Relaxed point defects in Sr3Ca3Sc2Ir2O12 (R32)

Each is one defect in a periodic cell, named by the atoms that it adds and removes. Nearby atoms may have rearranged, and its site needn't be the most stable one. Unless it was free, the lattice is the bulk crystal's, which may come from another functional.

O in place of one Sc atom (Ca9Ir6O37Sc5Sr9, charge -2, atomic moments summing to 0.9 μB), loosely relaxed in r2SCAN:
66
Lattice="4.7363 -8.2036 0 -4.7363 -8.2036 0 0 0 -11.0448" pbc="T T T"
Sr 2.964 -5.17 -11.039
O 0.612 -12.431 -10.649
O -1.624 -10.752 -10.642
O 0.961 -9.638 -10.635
Ir -0.035 -5.464 -10.103
O -0.665 -14.993 -9.605
O 3.836 -9.476 -9.622
O -3.165 -8.349 -9.635
Sc -0.023 -10.947 -9.213
Ca 1.689 -7.944 -9.194
Ca -3.021 -5.714 -9.218
Ca 1.272 -2.737 -9.242
O -0.599 -6.948 -8.787
O 1.528 -5.207 -8.788
O -1.045 -4.233 -8.798
Ir 4.733 -8.203 -8.302
O 0.64 -9.493 -7.852
O 0.857 -12.277 -7.804
O -1.608 -11.088 -7.795
Sr -1.254 -13.751 -7.324
Sr 2.999 -10.576 -7.324
Sr -1.817 -8.479 -7.301
Sc -0.065 -5.458 -7.345
O 0.672 -1.596 -7.285
O 2.981 -8.016 -7.209
O -3.781 -6.822 -7.221
Ir 0.011 -10.907 -6.485
O -1.137 -6.567 -5.921
O 1.505 -5.702 -5.902
O -0.539 -3.947 -5.915
Ca 1.649 -3.056 -5.758
Ca 1.579 -13.47 -5.521
Ca 1.432 -8.16 -5.526
O -0.732 -12.307 -5.164
O 1.578 -10.901 -5.17
O -0.56 -9.394 -5.209
Ir -0.056 -5.432 -4.562
O -4.036 -9.357 -4.28
O 0.632 -14.729 -3.881
O -2.734 -10.076 -3.896
O 2.919 -8.348 -3.853
Sc -0.063 -10.85 -3.729
Sr -1.81 -7.856 -3.728
Sr 2.97 -5.762 -3.699
Sr -1.259 -2.683 -3.714
O 0.518 -6.91 -3.216
O -1.625 -5.206 -3.228
O 0.896 -4.24 -3.152
Ir 4.693 -8.154 -2.81
O 1.518 -11.114 -2.259
O -0.985 -12.153 -2.234
O -0.536 -9.413 -2.199
Ca 1.235 -13.623 -1.882
Ca 1.679 -8.447 -1.873
Ca -2.998 -10.732 -1.767
Sc -0.055 -5.469 -1.811
O -3.165 -8.009 -1.503
O -0.632 -1.459 -1.495
O 3.808 -6.914 -1.439
Ir -0.009 -10.921 -0.916
O 0.954 -6.745 -0.382
O -1.65 -5.653 -0.378
O 0.602 -3.974 -0.349
Sc -4.721 -8.205 -0.067
Sr 2.954 -11.227 -0.022
Sr -1.232 -8.192 -0.02

O in place of one Sc atom (Ca9Ir6O37Sc5Sr9, charge -4, atomic moments summing to 0.9 μB), loosely relaxed in r2SCAN:
66
Lattice="4.7363 -8.2036 0 -4.7363 -8.2036 0 0 0 -11.0448" pbc="T T T"
Sc 0.045 -16.327 -11.042
Sr -1.731 -13.325 -11.025
O 0.971 -9.616 -10.667
O 0.672 -12.372 -10.647
O -1.607 -10.699 -10.648
Ir 0.023 -5.465 -10.118
O 3.809 -9.428 -9.662
O -0.567 -14.826 -9.608
O -3.079 -8.222 -9.649
Sc 0.028 -10.921 -9.209
Ca 1.694 -7.912 -9.23
Ca -2.98 -5.695 -9.179
Ca 1.32 -2.833 -9.245
O -0.55 -6.941 -8.814
O 1.577 -5.274 -8.795
O -0.933 -4.247 -8.81
Ir -4.688 -8.137 -8.379
O -1.539 -11.212 -7.908
O 1.021 -12.156 -7.801
O 0.59 -9.462 -7.813
O 0.834 -1.559 -7.498
Sr 3.067 -10.609 -7.41
O 3.02 -7.918 -7.445
Sr -1.202 -13.713 -7.312
Sr -1.768 -8.486 -7.349
Sc 0.044 -5.558 -7.292
O -3.66 -6.742 -7.221
Ir -0.049 -10.956 -6.48
O -0.553 -4.119 -5.962
O -1.076 -6.695 -5.863
O 1.561 -5.969 -5.87
Ca 1.664 -13.521 -5.52
O 3.922 -9.607 -5.521
Ca 2.025 -8.429 -5.541
Ca 1.156 -2.452 -5.502
O -0.532 -12.48 -5.182
O -1.216 -9.829 -5.173
O 1.441 -10.743 -5.079
Ir 0.004 -5.519 -4.562
O 0.716 -14.737 -3.819
Sc -0.105 -10.94 -3.752
Sr -1.806 -7.891 -3.73
Sr 3.005 -5.773 -3.697
O -3.636 -9.54 -3.6
Sr -1.253 -2.651 -3.635
O 2.967 -8.261 -3.542
O -1.572 -5.191 -3.244
O 0.978 -4.22 -3.227
O 0.527 -6.941 -3.14
Ir 0.028 -16.329 -2.664
O -1.001 -12.147 -2.231
O 1.524 -11.129 -2.231
O -0.624 -9.47 -2.249
Ca 1.287 -13.624 -1.865
Ca -2.975 -10.69 -1.81
Ca 1.613 -8.476 -1.8
Sc -0.004 -5.438 -1.835
O -3.088 -7.903 -1.437
O 3.891 -6.776 -1.391
O -0.583 -1.421 -1.383
Ir -0.012 -10.911 -0.926
O 1.005 -6.738 -0.397
O -1.582 -5.604 -0.399
O 0.656 -3.967 -0.375
Sr -1.207 -8.161 -0.017
Sr -1.735 -3.007 -0.002

O in place of one Ir atom (Ca9Ir5O37Sc6Sr9, charge -3), loosely relaxed in r2SCAN:
66
Lattice="4.7363 -8.2036 0 -4.7363 -8.2036 0 0 0 -11.0448" pbc="T T T"
Sr -1.332 -8.194 -11.015
Sc 0.027 -0.188 -10.794
O 0.567 -14.646 -10.609
O -1.579 -10.963 -10.602
O 0.744 -9.51 -10.611
O 0.84 -12.168 -10.46
Ir -0.001 -5.499 -10.114
O -0.493 -14.785 -9.557
O 3.463 -9.418 -9.636
O -3.155 -8.877 -9.648
Sc -0.022 -10.891 -9.149
Ca 1.756 -8.005 -9.116
Ca 1.295 -2.808 -9.112
Ca -2.918 -5.605 -8.991
O -0.808 -6.861 -8.787
O 1.583 -5.504 -8.785
O -0.826 -4.163 -8.767
O 0.984 -12.178 -7.704
O -1.615 -11.188 -7.728
O 0.582 -9.423 -7.717
Sr 3.065 -10.516 -7.393
Sr -1.955 -8.531 -7.403
Sr -1.176 -13.761 -7.317
Sc 0.002 -5.506 -7.315
O 3.012 -7.97 -6.858
O -3.7 -6.818 -6.833
O 0.645 -1.608 -6.806
Ir -0.018 -10.938 -6.409
O -0.811 -6.845 -5.886
O 1.563 -5.492 -5.87
O -0.786 -4.13 -5.886
Sc 4.714 -8.208 -5.74
Ca 1.244 -8.274 -5.482
Ca 1.702 -13.394 -5.427
Ca -2.973 -11.205 -5.442
O -0.573 -12.421 -5.094
O 1.535 -10.711 -5.093
O -1 -9.74 -5.073
Ir -0.016 -5.493 -4.554
O 0.595 -14.971 -4.065
O 3.123 -8.432 -4.101
O -3.75 -9.529 -4.043
Sr -1.816 -7.945 -3.698
Sr 3.006 -5.86 -3.685
Sr -1.218 -2.703 -3.701
Sc 0.009 -10.972 -3.621
O 0.648 -6.981 -3.232
O -1.645 -5.342 -3.232
O 0.949 -4.172 -3.226
Ir -0.033 -0.061 -2.759
O -0.673 -12.407 -2.188
O 1.598 -10.859 -2.211
O -0.838 -9.647 -2.225
Ca -3.06 -10.604 -1.784
Ca 1.751 -8.473 -1.768
Sc -0.005 -5.488 -1.83
Ca 1.215 -13.909 -1.724
O -3.169 -8.078 -1.489
O 3.564 -7.113 -1.478
O -0.491 -1.555 -1.42
Ir 0.021 -10.946 -0.864
O 0.902 -6.779 -0.415
O -1.573 -5.609 -0.433
O 0.703 -4.056 -0.395
Sr 2.994 -5.221 -0.056
Sr -1.727 -3.048 -0.021

O in place of one Ir atom (Ca9Ir5O37Sc6Sr9, charge -5), loosely relaxed in r2SCAN:
66
Lattice="4.7363 -8.2036 0 -4.7363 -8.2036 0 0 0 -11.0448" pbc="T T T"
Sc -4.688 -8.243 -10.846
O 0.633 -12.467 -10.739
O -1.585 -10.742 -10.726
O 1.038 -9.706 -10.705
Ir 0.012 -5.518 -10.191
O 3.813 -9.594 -9.751
O -3.069 -8.446 -9.666
O -0.586 -14.939 -9.641
Sc -0.014 -10.993 -9.303
Ca 2.063 -8.089 -9.181
Ca -3.169 -6.027 -9.084
Ca 1.143 -2.492 -9.111
O -0.817 -6.858 -8.879
O 1.552 -5.551 -8.859
O -0.815 -4.172 -8.897
O 0.543 -9.526 -7.986
O 0.916 -12.271 -7.864
O -1.594 -11.18 -7.903
Sr 2.976 -10.721 -7.464
Sr -1.257 -13.737 -7.424
Sr -1.758 -8.547 -7.427
Sc -0.057 -5.49 -7.428
O 2.974 -8.411 -7.203
O 0.676 -1.745 -7.005
O -3.523 -6.901 -6.927
Ir -0.024 -10.928 -6.543
O 1.445 -5.151 -6.092
Sc 4.699 -8.212 -5.97
O -0.592 -6.93 -5.951
O -1.045 -4.252 -5.947
Ca 1.524 -13.418 -5.469
Ca -2.934 -11.153 -5.509
Ca 1.564 -8.077 -5.485
O 3.495 -6.775 -5.53
O 1.516 -10.64 -5.201
O -1.027 -9.725 -5.197
O -0.574 -12.305 -5.121
Ir 0.011 -5.442 -4.653
O -3.824 -9.402 -4.245
O 0.823 -14.803 -3.796
O 2.975 -8.623 -3.768
Sr -1.758 -7.888 -3.78
Sr -1.234 -2.744 -3.778
Sc 0.017 -10.884 -3.734
Sr 3.07 -5.775 -3.618
O 0.794 -6.85 -3.299
O -1.529 -5.392 -3.255
O 0.873 -4.063 -3.315
Ir 0.018 -0.035 -2.768
O -1.067 -12.076 -2.277
O 1.564 -11.295 -2.319
O -0.489 -9.411 -2.296
Sc 0.049 -5.475 -1.898
Ca 1.326 -13.793 -1.814
Ca -3.071 -10.633 -1.814
Ca 1.831 -8.476 -1.823
O -3.085 -8.058 -1.499
O -0.572 -1.561 -1.517
O 3.839 -7.001 -1.391
Ir 0.023 -10.945 -0.99
O 0.962 -6.806 -0.484
O -1.557 -5.655 -0.5
O 0.724 -4.056 -0.474
Sr -1.734 -3.121 -0.075
Sr -1.163 -8.218 -0.03
Sr 2.988 -5.194 0

O in place of one Ir atom (Ca9Ir5O37Sc6Sr9, charge -4, atomic moments summing to 0.9 μB), loosely relaxed in r2SCAN:
66
Lattice="4.7363 -8.2036 0 -4.7363 -8.2036 0 0 0 -11.0448" pbc="T T T"
Sr -1.644 -13.454 -11.027
Sr -1.44 -8.077 -11.001
O -3.583 -6.654 -10.862
O -1.594 -10.898 -10.626
O 0.746 -9.493 -10.636
O 0.739 -12.225 -10.502
Sc 4.711 -8.191 -10.494
Ir 0.003 -5.453 -10.133
O 3.455 -9.539 -9.533
O -3.144 -8.904 -9.52
O 3.706 -6.809 -9.413
Sc -0.039 -10.864 -9.166
Ca 1.804 -7.985 -9.11
Ca -3.022 -5.653 -9.066
Ca 1.242 -2.819 -9.091
O -0.816 -6.844 -8.812
O -0.932 -4.189 -8.797
O 1.483 -5.31 -8.715
O 0.947 -12.177 -7.729
O -1.61 -11.18 -7.739
O 0.558 -9.425 -7.705
Sr -1.218 -13.812 -7.359
Sr 3.026 -10.537 -7.375
Sr -1.939 -8.539 -7.413
Sc -0.052 -5.49 -7.346
O -3.708 -6.838 -6.84
O 0.641 -1.637 -6.796
O 3 -8.027 -6.724
Ir -0.031 -10.947 -6.413
O -0.805 -6.854 -5.882
O 1.564 -5.5 -5.895
O -0.808 -4.129 -5.888
Sc 0.002 -0.023 -5.755
Ca -2.974 -11.23 -5.455
Ca 1.677 -13.398 -5.445
Ca 1.228 -8.276 -5.439
O -0.566 -12.432 -5.091
O 1.526 -10.714 -5.08
O -1.026 -9.763 -5.068
Ir 0.002 -5.484 -4.58
O 0.599 -14.991 -4.071
O -3.82 -9.49 -4.087
O 3.096 -8.441 -3.95
Sr -1.762 -7.919 -3.749
Sr 3.026 -5.844 -3.699
Sr -1.23 -2.739 -3.677
Sc 0.007 -10.973 -3.616
O 0.69 -6.972 -3.269
O -1.617 -5.334 -3.282
O 0.98 -4.126 -3.278
Ir -0.012 -0.076 -2.74
O -0.735 -12.369 -2.194
O 1.597 -10.918 -2.203
O -0.728 -9.559 -2.243
Sc 0.092 -5.452 -1.865
Ca 1.293 -13.837 -1.691
Ca -3.025 -10.625 -1.691
Ca 1.712 -8.481 -1.738
O -3.093 -8.212 -1.73
O 3.65 -7.13 -1.511
O -0.494 -1.548 -1.423
Ir 0.002 -10.922 -0.877
O -1.426 -5.477 -0.579
O 0.97 -6.727 -0.427
O 0.771 -4.026 -0.375
Sr -1.739 -3.028 -0.008

Sr in place of one O atom (Ca9Ir6O35Sc6Sr10, charge +2), loosely relaxed in r2SCAN:
66
Lattice="4.7363 -8.2036 0 -4.7363 -8.2036 0 0 0 -11.0448" pbc="T T T"
Sr -1.225 -8.214 -10.96
Sr -1.734 -3.09 -11.031
O 0.678 -12.455 -10.657
O 0.984 -9.66 -10.665
O -1.598 -10.777 -10.633
Ir 0.042 -5.478 -10.049
O -0.707 -14.992 -9.568
O 3.829 -9.487 -9.599
O -3.226 -8.286 -9.504
Ca 1.877 -8.004 -9.419
Sc 0.019 -10.991 -9.236
Ca -3.074 -5.728 -9.207
Ca 1.291 -2.722 -9.231
O -1.027 -4.213 -8.817
O 1.574 -5.05 -8.75
O -0.306 -6.991 -8.628
Ir 4.666 -8.207 -8.224
O 0.822 -9.58 -7.947
O 0.895 -12.298 -7.755
O -1.533 -11 -7.763
Sr -1.907 -8.541 -7.4
Sc -0.033 -5.258 -7.367
Sr -1.23 -13.646 -7.326
Sr 3.012 -10.652 -7.339
O -3.786 -6.898 -6.965
O 0.68 -1.509 -6.975
Ca 0.732 -7.811 -6.676
O 3.12 -8.137 -6.615
Ir 0.086 -10.881 -6.462
O -1.076 -6.579 -5.962
O 1.537 -5.688 -5.93
O -0.53 -3.986 -5.791
Sc -4.539 -8.214 -5.523
Ca -2.992 -5.209 -5.515
Ca 1.7 -3.063 -5.517
O -0.777 -12.214 -5.157
O -0.557 -9.408 -5.151
O 1.647 -10.984 -5.065
Sr 1.874 -8.641 -4.466
Ir 0.03 -5.534 -4.539
O 0.635 -14.932 -4.1
O -3.721 -9.545 -4.104
Sc -0.017 -10.961 -3.651
Sr -1.743 -7.907 -3.608
Sr 3.038 -5.695 -3.65
Sr -1.107 -2.943 -3.531
O -1.542 -5.377 -3.158
O 1.01 -4.258 -3.196
O 0.751 -6.987 -3.144
Ir 4.533 -8.275 -2.922
O 1.572 -11 -2.258
O -0.908 -12.221 -2.215
O -0.653 -9.52 -2.21
Ca 1.316 -13.816 -1.784
Ca -2.979 -10.64 -1.797
Sc 0.053 -5.536 -1.75
Ca 1.778 -8.504 -1.516
O 3.722 -7.017 -1.477
O -0.617 -1.474 -1.46
O -3.121 -7.983 -1.341
Ir 0.015 -10.948 -0.917
O 0.62 -4.011 -0.366
O 1.015 -6.785 -0.271
O -1.55 -5.72 -0.333
Sc -4.689 -8.21 -0.065
Sr -1.732 -13.359 0

Sr in place of one O atom (Ca9Ir6O35Sc6Sr10, charge +4), loosely relaxed in r2SCAN:
66
Lattice="4.7363 -8.2036 0 -4.7363 -8.2036 0 0 0 -11.0448" pbc="T T T"
Sr -1.729 -13.357 -11.024
Sc 4.399 -8.186 -10.886
O 0.715 -12.404 -10.768
O -1.565 -10.802 -10.55
O 1.097 -9.748 -10.618
Sr -0.787 -8.394 -10.407
Ir 0.018 -5.499 -10.121
O -3.249 -8.156 -9.972
O -0.773 -14.921 -9.492
O 3.624 -9.432 -9.525
Sc 0.076 -11.067 -9.183
Ca -2.969 -5.742 -9.2
Ca 1.303 -2.861 -9.165
Ca 1.849 -7.866 -9.024
O -0.871 -4.153 -8.868
O 1.552 -5.3 -8.788
O -0.735 -6.804 -8.711
Ir -4.707 -8.197 -8.329
O 0.567 -9.451 -7.863
O 1.008 -12.271 -7.752
O -1.57 -11.195 -7.801
Sr 2.979 -10.652 -7.371
Sr -1.767 -8.555 -7.354
Sr -1.229 -13.655 -7.317
Sc -0.02 -5.428 -7.342
O 0.701 -1.507 -7.062
O 3.188 -8.067 -7.024
O -3.727 -6.931 -7.005
Ir 0.004 -10.936 -6.482
O -0.894 -6.776 -5.947
O 1.541 -5.603 -5.874
O -0.711 -4.05 -5.88
Ca 1.705 -13.402 -5.609
Sc -4.717 -8.232 -5.619
Ca 1.286 -8.168 -5.594
Ca 1.651 -3.044 -5.574
O -1.057 -9.736 -5.214
O -0.487 -12.394 -5.108
O 1.52 -10.589 -5.134
Ir -0.046 -5.503 -4.578
O 3.18 -8.241 -4.242
O 0.76 -1.398 -4.186
O 0.605 -15.012 -4.124
Sr -1.779 -7.904 -4.041
Sc -0.07 -10.85 -3.768
Sr 2.975 -5.755 -3.727
Sr -1.269 -2.796 -3.747
O 0.614 -7.009 -3.318
O 0.909 -4.232 -3.263
O -1.657 -5.41 -3.187
Ir 4.599 -8.29 -2.846
O -0.97 -12.105 -2.279
O 1.503 -10.877 -2.282
O -0.946 -9.32 -2.057
Ca 1.105 -13.172 -2.011
Ca -2.96 -10.909 -1.872
Ca 1.423 -8.518 -1.891
Sc 0.028 -5.525 -1.846
O -0.368 -15.016 -1.397
O -0.102 -1.387 -1.369
Sr -2.58 -7.546 -1.285
Ir -0.048 -10.854 -0.898
O 0.981 -6.845 -0.403
O -1.589 -5.715 -0.394
O 0.692 -4.086 -0.423
Sr -1.677 -3.066 -0.005

Sr in place of one O atom (Ca9Ir6O35Sc6Sr10, charge -2), loosely relaxed in r2SCAN:
66
Lattice="4.7363 -8.2036 0 -4.7363 -8.2036 0 0 0 -11.0448" pbc="T T T"
Sc -4.684 -8.164 -11.022
Sr -1.642 -3.019 -11.028
Sr -1.695 -13.379 -10.933
O -2.796 -7.826 -10.778
O 0.696 -12.721 -10.551
O 1.286 -9.722 -10.613
O -1.518 -10.741 -10.538
Sr -0.615 -8.431 -10.148
Ir -0.014 -5.482 -10.099
O -0.716 -1.318 -9.58
O -0.581 -15.054 -9.463
Sc 0.132 -11.222 -9.301
Ca -3.043 -5.979 -9.254
Ca 1.282 -2.773 -9.153
Ca 2.167 -8.005 -8.978
O 1.574 -5.587 -8.781
O -0.674 -4.045 -8.786
O -0.899 -6.679 -8.65
Ir -4.504 -8.323 -8.216
O 0.576 -9.558 -8.019
O -1.541 -11.307 -7.917
O 1.046 -12.396 -7.735
Sr -1.765 -8.597 -7.391
Sr -1.24 -13.732 -7.277
Sr 2.997 -10.64 -7.342
Sc 0.025 -5.398 -7.304
O 0.704 -1.623 -6.893
O 2.748 -7.951 -6.781
O -3.712 -7.07 -6.711
Ir 0 -10.984 -6.575
O -0.699 -6.807 -5.98
O 1.545 -5.271 -5.819
O -0.883 -4.106 -5.847
Ca 1.566 -13.218 -5.51
Sc 4.385 -8.187 -5.519
O -0.954 -9.654 -5.432
Ca 1.083 -8.289 -5.382
Ca -2.973 -11.113 -5.331
O 1.48 -10.709 -5.183
O -0.648 -12.299 -5.113
Sr -2.227 -7.802 -4.456
Ir -0.071 -5.47 -4.547
O 0.368 -14.833 -4.165
O 0.636 -1.221 -4.214
O 2.825 -8.375 -4.032
Sr -1.318 -2.649 -3.697
Sc -0.174 -10.798 -3.645
Sr 2.916 -5.74 -3.635
O 0.568 -6.933 -3.165
O -1.712 -5.486 -3.236
O 0.805 -4.079 -3.245
O -1.675 -9.655 -3.099
Ir -4.612 -8.098 -2.684
O 1.531 -10.937 -2.285
O -0.944 -12.121 -2.151
Ca -3.035 -10.737 -1.774
Ca 1.928 -8.454 -1.819
Sc 0.026 -5.393 -1.827
Ca 1.122 -13.396 -1.739
Sr -1.599 -7.801 -1.711
O 3.853 -6.855 -1.355
O -0.482 -1.44 -1.421
Ir 0.021 -10.676 -0.937
O -1.534 -5.415 -0.516
O 0.799 -6.845 -0.429
O 0.808 -4.079 -0.327

Sr in place of one O atom (Ca9Ir6O35Sc6Sr10, charge +1, atomic moments summing to 0.9 μB), loosely relaxed in r2SCAN:
66
Lattice="4.7363 -8.2036 0 -4.7363 -8.2036 0 0 0 -11.0448" pbc="T T T"
Sr -1.163 -8.209 -11.038
Sr -1.72 -3.089 -11.036
O 0.71 -12.423 -10.679
O -1.573 -10.797 -10.673
O 0.992 -9.648 -10.684
Ir 0.055 -5.463 -10.044
O 3.85 -9.472 -9.67
O -0.657 -14.96 -9.634
O -3.047 -8.266 -9.617
Ca 1.884 -7.987 -9.383
Ca 1.308 -2.674 -9.25
Sc 0.026 -10.969 -9.249
Ca -3.069 -5.734 -9.249
O 1.589 -5.014 -8.769
O -1.03 -4.196 -8.816
O -0.251 -6.98 -8.608
Ir 4.654 -8.191 -8.278
O 0.826 -9.561 -7.928
O 0.874 -12.299 -7.798
O -1.547 -10.958 -7.806
Sr -1.23 -13.66 -7.35
Sr -1.928 -8.491 -7.432
Sc -0.028 -5.258 -7.377
Sr 3.014 -10.596 -7.301
O -3.842 -6.897 -6.951
O 0.643 -1.491 -6.987
Ir 0.058 -10.904 -6.489
Ca 0.749 -7.841 -6.525
O 2.898 -8.212 -6.044
O 1.508 -5.597 -5.966
O -1.089 -6.574 -5.95
O -0.555 -3.98 -5.794
Ca 1.693 -3.034 -5.568
Sc -4.642 -8.224 -5.52
Ca -3.016 -5.24 -5.545
O -0.834 -12.247 -5.206
O -0.63 -9.464 -5.168
O 1.591 -11.096 -5.079
Ir 0.021 -5.515 -4.543
Sr 1.74 -8.84 -4.168
O 0.614 -14.928 -4.096
O -3.756 -9.567 -4.111
Sc -0.064 -11.041 -3.681
Sr 3.013 -5.768 -3.719
Sr -1.784 -7.912 -3.644
Sr -1.082 -2.937 -3.558
O -1.543 -5.369 -3.155
O 1.018 -4.256 -3.191
O 0.72 -6.968 -3.12
Ir 4.563 -8.277 -2.888
O 1.589 -10.914 -2.308
O -0.71 -9.582 -2.286
O -0.846 -12.295 -2.234
Ca 1.303 -13.841 -1.808
Ca -2.987 -10.617 -1.807
Sc 0.049 -5.52 -1.75
O 3.788 -6.999 -1.454
Ca 1.937 -8.454 -1.41
O -3.056 -7.974 -1.394
O -0.561 -1.483 -1.439
Ir 0.038 -10.945 -0.956
O 0.627 -4 -0.368
O 1.052 -6.758 -0.263
O -1.539 -5.708 -0.333
Sr -1.71 -13.342 -0.02
Sc -4.596 -8.198 -0.041

Sr in place of one O atom (Ca9Ir6O35Sc6Sr10, charge -1, atomic moments summing to 1 μB), loosely relaxed in r2SCAN:
66
Lattice="4.7363 -8.2036 0 -4.7363 -8.2036 0 0 0 -11.0448" pbc="T T T"
Sc 0.01 -16.371 -11.013
Sr -1.722 -13.393 -10.96
Sr -1.661 -2.995 -11.025
O -2.849 -7.77 -10.719
O 0.673 -12.613 -10.614
O 1.181 -9.792 -10.587
O -1.554 -10.748 -10.534
Sr -0.668 -8.43 -10.134
Ir -0.028 -5.47 -10.117
O 3.953 -9.498 -9.57
O -0.59 -15.03 -9.481
Sc 0.078 -11.189 -9.253
Ca -3.07 -5.933 -9.284
Ca 1.26 -2.758 -9.189
Ca 2.138 -7.998 -8.958
O 1.555 -5.61 -8.8
O -0.673 -4.037 -8.796
O -0.937 -6.667 -8.669
Ir -4.532 -8.305 -8.223
O 0.513 -9.525 -7.979
O -1.611 -11.292 -7.862
O 1.023 -12.362 -7.753
Sr -1.242 -13.763 -7.296
Sr 2.98 -10.636 -7.345
Sr -1.808 -8.573 -7.337
Sc 0.012 -5.42 -7.328
O 2.79 -7.971 -6.76
O 0.644 -1.565 -6.847
O -3.744 -7.04 -6.745
Ir -0.033 -10.999 -6.555
O -0.749 -6.81 -5.963
O 1.541 -5.353 -5.852
O -0.834 -4.087 -5.871
Ca 1.617 -13.309 -5.549
Sc 4.469 -8.229 -5.5
Ca 1.689 -3.008 -5.47
Ca 1.121 -8.292 -5.39
O -1.049 -9.754 -5.338
O -0.606 -12.39 -5.158
O 1.478 -10.727 -5.188
Ir -0.058 -5.466 -4.565
Sr -2.083 -7.89 -4.321
O 0.474 -14.883 -4.14
O -3.923 -9.481 -4.114
O 2.888 -8.427 -4.046
Sc -0.121 -10.885 -3.722
Sr 2.948 -5.792 -3.69
Sr -1.298 -2.668 -3.697
O 0.856 -4.084 -3.293
O 0.616 -6.9 -3.193
O -1.683 -5.434 -3.228
O -1.174 -9.506 -2.706
Ir -4.558 -8.124 -2.656
O 1.491 -10.942 -2.314
O -0.977 -12.159 -2.232
Ca -3.023 -10.676 -1.891
Ca 1.884 -8.435 -1.877
Ca 1.095 -13.35 -1.803
Sc 0.067 -5.351 -1.848
Sr -1.724 -7.543 -1.599
O 3.812 -6.894 -1.389
O -0.481 -1.456 -1.424
Ir -0.039 -10.762 -0.946
O -1.538 -5.341 -0.531
O 0.755 -6.861 -0.446
O 0.819 -4.056 -0.355

Sr in place of one Ir atom (Ca9Ir5O36Sc6Sr10, charge -1), loosely relaxed in r2SCAN:
66
Lattice="4.7363 -8.2036 0 -4.7363 -8.2036 0 0 0 -11.0448" pbc="T T T"
O 0.839 -12.244 -10.653
O -1.553 -11.01 -10.651
O 0.71 -9.557 -10.651
Ir -0.002 -5.469 -10.129
O -0.07 -14.717 -9.902
O 3.305 -9.106 -9.904
O -3.245 -8.99 -9.908
Ca 1.476 -7.949 -9.266
Ca -2.889 -5.507 -9.267
Ca 1.409 -2.948 -9.263
Sc -0.001 -10.938 -9.223
O -0.82 -6.849 -8.813
O 1.602 -5.485 -8.812
O -0.789 -4.07 -8.813
Sr 0 0.001 -8.326
O 0.99 -12.199 -7.785
O -1.587 -11.167 -7.786
O 0.597 -9.449 -7.784
Sr -1.2 -13.663 -7.299
Sr 2.959 -10.611 -7.297
Sr -1.76 -8.538 -7.298
Sc -0.002 -5.469 -7.341
O 3.043 -7.972 -6.725
O -3.69 -6.852 -6.725
O 0.65 -1.584 -6.732
Ir -0.001 -10.938 -6.46
O -0.758 -6.834 -5.902
O 1.56 -5.444 -5.901
O -0.805 -4.129 -5.901
Sc 0.001 -0.001 -5.455
Ca 1.703 -13.375 -5.431
Ca -2.968 -11.197 -5.43
Ca 1.258 -8.241 -5.434
O -0.58 -12.39 -5.131
O 1.543 -10.71 -5.13
O -0.971 -9.712 -5.131
Ir -0.002 -5.468 -4.569
O 0.598 -14.876 -4.016
O -3.712 -9.486 -4.018
O 3.112 -8.451 -4.018
Sc -0.003 -10.937 -3.662
Sr -1.776 -7.889 -3.693
Sr 2.986 -5.798 -3.694
Sr -1.213 -2.72 -3.692
O 0.672 -6.946 -3.239
O -1.616 -5.311 -3.237
O 0.941 -4.148 -3.237
Ir 4.735 -8.203 -2.769
O -0.739 -12.348 -2.252
O 1.588 -10.872 -2.252
O -0.856 -9.593 -2.252
Ca 1.27 -13.695 -1.8
Ca -3.027 -10.658 -1.793
Ca 1.753 -8.458 -1.796
Sc -0.001 -5.469 -1.831
O -3.164 -7.821 -1.518
O 3.619 -7.028 -1.519
O -0.46 -1.554 -1.52
Ir -0.003 -10.937 -0.937
O 0.882 -6.791 -0.403
O -1.589 -5.572 -0.403
O 0.703 -4.043 -0.402
Sc 4.732 -8.202 -0.081
Sr -1.692 -13.458 -0.038
Sr 3.031 -11.142 -0.038
Sr -1.341 -8.211 -0.037

Ca in place of one O atom (Ca10Ir6O35Sc6Sr9, charge +2), loosely relaxed in r2SCAN:
66
Lattice="4.7363 -8.2036 0 -4.7363 -8.2036 0 0 0 -11.0448" pbc="T T T"
Sr -1.231 -8.209 -10.969
Sr -1.734 -3.096 -11.039
O 0.994 -9.669 -10.669
O 0.662 -12.46 -10.644
O -1.6 -10.752 -10.623
Ir 0.039 -5.473 -10.081
O -0.734 -14.993 -9.563
O 3.844 -9.491 -9.595
O -3.242 -8.254 -9.497
Ca 1.858 -7.997 -9.435
Sc 0.024 -10.972 -9.229
Ca -3.075 -5.715 -9.2
Ca 1.296 -2.698 -9.227
O 1.567 -5.02 -8.777
O -1.047 -4.222 -8.84
O -0.302 -6.983 -8.649
Ir 4.657 -8.2 -8.216
O 0.827 -9.545 -7.945
O 0.898 -12.275 -7.745
O -1.515 -10.983 -7.742
Sr -1.891 -8.517 -7.41
Sc -0.038 -5.256 -7.397
Sr -1.225 -13.618 -7.345
Sr 3.022 -10.637 -7.34
O -3.8 -6.885 -6.958
O 0.697 -1.497 -6.979
Ca 0.763 -7.796 -6.619
O 3.107 -8.151 -6.534
Ir 0.117 -10.841 -6.449
O -1.078 -6.571 -5.988
O 1.543 -5.628 -5.97
O -0.552 -3.983 -5.804
Sc -4.543 -8.216 -5.509
Ca -2.99 -5.196 -5.518
Ca 1.688 -3.08 -5.532
O -0.73 -12.192 -5.148
O 1.687 -10.888 -5.051
O -0.432 -9.334 -5.133
Ir 0.041 -5.534 -4.575
Ca 1.92 -8.664 -4.485
O 0.651 -14.937 -4.09
O -3.714 -9.556 -4.102
Sr 3.055 -5.698 -3.673
Sc 0.013 -10.935 -3.645
Sr -1.72 -7.91 -3.615
Sr -1.105 -2.945 -3.525
O 0.818 -7.026 -3.246
O -1.524 -5.403 -3.187
O 1.02 -4.27 -3.224
Ir 4.529 -8.279 -2.92
O -0.95 -12.188 -2.22
O 1.566 -11.108 -2.239
O -0.597 -9.495 -2.198
Ca 1.328 -13.808 -1.803
Ca -2.973 -10.646 -1.81
Sc 0.073 -5.551 -1.794
Ca 1.771 -8.511 -1.556
O 3.728 -7.005 -1.489
O -0.662 -1.463 -1.461
O -3.136 -8.028 -1.354
Ir 0.011 -10.957 -0.909
O -1.543 -5.729 -0.372
O 0.616 -4.018 -0.413
O 1.013 -6.786 -0.307
Sc -4.708 -8.206 -0.067
Sr -1.735 -13.353 -0.009
